Relaxed structures from a DFT study of interstitial Ta in HfO2 (P21/c)

They can include metastable forms, forms that only their symmetry keeps from distorting, and reference structures, such as a clean host or a free molecule. Many lattices were held, and may come from another functional. Learned potentials proposed many of the starting structures, and made any amorphous part.

A supercell with the defect (48 Hf, 96 O and 1 Ta atoms, charge +1), relaxed in r2SCAN:
145
Lattice="-4.2489 10.3633 -5.2169 4.2489 10.3633 5.2169 11.0918 -5.1816 -5.2374" pbc="T T T"
Hf 7.616 5.365 -8.893
O 6.086 6.544 -7.914
O 6.598 3.827 -7.714
O 6.674 9.039 -7.728
O 8.49 0.874 -7.05
O 3.341 6.035 -7.024
O 8.439 6 -7.02
O 8.459 11.235 -7.017
Hf 5.089 10.147 -6.754
Hf 5.071 4.962 -6.735
Hf 7.302 2.372 -6.341
Hf 2.204 7.533 -6.34
Hf 7.299 7.548 -6.331
O 9.028 8.629 -6.069
O 9.024 -1.723 -6.042
O 3.889 3.451 -6.03
O 9.013 3.46 -6.014
O -1.291 8.739 -5.962
O 3.88 8.66 -6.031
O 5.745 1.261 -5.391
O 10.875 6.452 -5.41
O 10.816 -3.924 -5.341
O 10.846 1.263 -5.346
O 0.625 6.438 -5.347
O 5.717 6.438 -5.33
O 5.71 11.614 -5.337
O 10.83 11.613 -5.349
O 0.958 9.202 -5.177
O 6.219 3.925 -5.127
O 6.21 9.099 -5.119
Ta -0.974 10.556 -4.759
O 8.069 1.725 -4.455
O 2.944 12.093 -4.453
O 2.912 6.917 -4.427
O 8.049 6.901 -4.44
O 8.008 12.086 -4.42
O -2.259 12.238 -4.268
Hf 4.661 2.81 -4.166
Hf 9.758 7.988 -4.168
Hf -0.449 13.328 -4.156
Hf 9.777 -2.385 -4.145
Hf 9.776 2.813 -4.143
Hf -0.449 7.847 -4.126
Hf 4.647 7.988 -4.145
Hf 9.728 13.147 -4.145
Hf 4.659 13.176 -4.139
Hf 6.943 0.206 -3.791
Hf 11.963 0.235 -3.709
Hf 1.787 5.379 -3.692
Hf 6.871 5.399 -3.721
Hf 12 5.397 -3.721
Hf 1.782 10.598 -3.735
Hf 6.849 10.574 -3.709
Hf 11.98 10.556 -3.712
Hf 6.879 15.753 -3.724
O 8.639 -0.854 -3.451
O 8.582 9.498 -3.46
O 3.494 4.315 -3.424
O 8.583 4.306 -3.434
O 3.451 9.478 -3.414
O 3.458 14.653 -3.4
O 8.581 14.68 -3.426
O -1.774 9.287 -3.322
O -0.032 11.541 -2.985
O 5.384 1.33 -2.835
O 10.425 6.511 -2.776
O 10.42 11.681 -2.758
O 5.287 16.848 -2.756
O 10.402 1.343 -2.729
O 0.208 6.458 -2.705
O 5.302 6.522 -2.736
O 5.272 11.695 -2.72
O 5.918 -1.428 -2.631
O 0.695 3.826 -2.481
O 5.792 3.848 -2.525
O 10.907 3.855 -2.521
O 0.646 8.994 -2.508
O 5.759 9.04 -2.504
O 10.901 9.017 -2.544
O 0.675 14.161 -2.5
O 5.79 14.196 -2.503
Hf 4.407 -0.229 -1.813
O 7.622 0.864 -1.848
O 12.738 6.048 -1.826
O 2.527 6.077 -1.815
O 7.615 6.059 -1.838
O 7.6 11.225 -1.813
O 2.42 11.26 -1.841
O 2.533 16.461 -1.828
O 2.626 0.861 -1.657
Hf 9.338 4.974 -1.561
Hf 9.336 10.149 -1.567
Hf -0.888 4.956 -1.511
Hf 4.246 4.995 -1.538
Hf -0.911 10.118 -1.483
Hf 4.195 10.159 -1.531
Hf -0.912 15.346 -1.516
Hf 4.232 15.331 -1.542
Hf 1.323 2.378 -1.053
Hf 6.482 2.399 -1.136
Hf 11.528 2.379 -1.102
Hf 1.327 7.557 -1.089
Hf 6.437 7.565 -1.117
Hf 11.571 7.559 -1.131
Hf 6.426 12.725 -1.088
Hf 1.303 17.921 -1.077
Hf 1.367 12.792 -1.035
O 8.168 8.628 -0.862
O 3.028 3.512 -0.803
O 8.174 3.481 -0.819
O 13.236 3.458 -0.829
O 3.025 8.675 -0.799
O 3.053 13.852 -0.766
O 4.882 1.394 -0.228
O 9.995 6.44 -0.162
O 4.861 6.489 -0.124
O 4.852 11.618 -0.103
O 10.485 9.115 0.031
O 0.25 3.929 0.112
O 10.466 3.931 0.097
O 5.392 4.014 0.08
O 0.239 9.116 0.115
O 5.358 9.13 0.104
O 0.247 14.291 0.106
O 5.37 14.286 0.117
O 0.167 19.427 0.123
O 7.212 6.88 0.75
O 2.053 6.936 0.816
O 12.281 6.915 0.79
O 2.092 12.093 0.822
O 7.179 12.065 0.835
O 2.085 17.185 0.76
Hf 8.949 7.939 0.996
Hf 3.784 7.99 1.083
Hf 3.824 13.171 1.121
Hf 6.03 5.438 1.512
Hf 5.997 10.547 1.52
O 7.719 9.431 1.724
O 2.634 4.427 1.792
O 2.627 9.508 1.807
O 2.619 14.651 1.824
O 4.447 6.515 2.497
O 4.506 11.682 2.531
O 4.936 9.032 2.722
Hf 3.351 10.131 3.714
